Relaxed surfaces of Ni2FeO4 (Fd-3m)

Miller indices refer to the conventional cell with roughly a = 8.2 Å. A slab's termination, or an adsorbate's site, needn't be the most stable one. Unless it was free, the lattice is the bulk crystal's, which may come from another functional.

A (100) slab with H added as an adsorbate (Fe4HNi8O16, net moment 6.7 μB), relaxed in RPBE with the first 14 atoms held:
29
Lattice="5.8856 0 0 0 5.8856 0 0 0 21.4939" pbc="T T F"
Fe 1.471 0.832 6.368
O 3.017 2.811 6.729
O 5.812 2.811 6.729
O 3.099 0.046 6.757
O 5.729 0.046 6.757
Ni 4.414 1.471 6.854
Ni 4.414 4.299 6.862
Fe 1.471 2.943 7.901
Ni 0 0 8.941
Ni 2.943 0 8.941
O 4.414 1.371 8.87
O 4.414 4.514 8.87
O 1.471 1.371 9.012
O 1.471 4.514 9.012
Fe 4.414 2.938 9.926
Ni 1.472 1.463 11.006
O 0.094 2.93 10.98
O 2.848 2.93 10.979
Ni 1.471 4.405 11.005
O 0.087 5.882 11.022
O 2.857 5.883 11.02
Fe 4.414 0.047 12.15
O 1.471 4.199 12.893
Ni 3.005 3.005 13.017
Ni 5.82 3.005 13.018
O 1.471 1.717 13.063
O 4.412 1.697 13.148
O 4.413 4.296 13.131
H 1.474 0.868 13.548
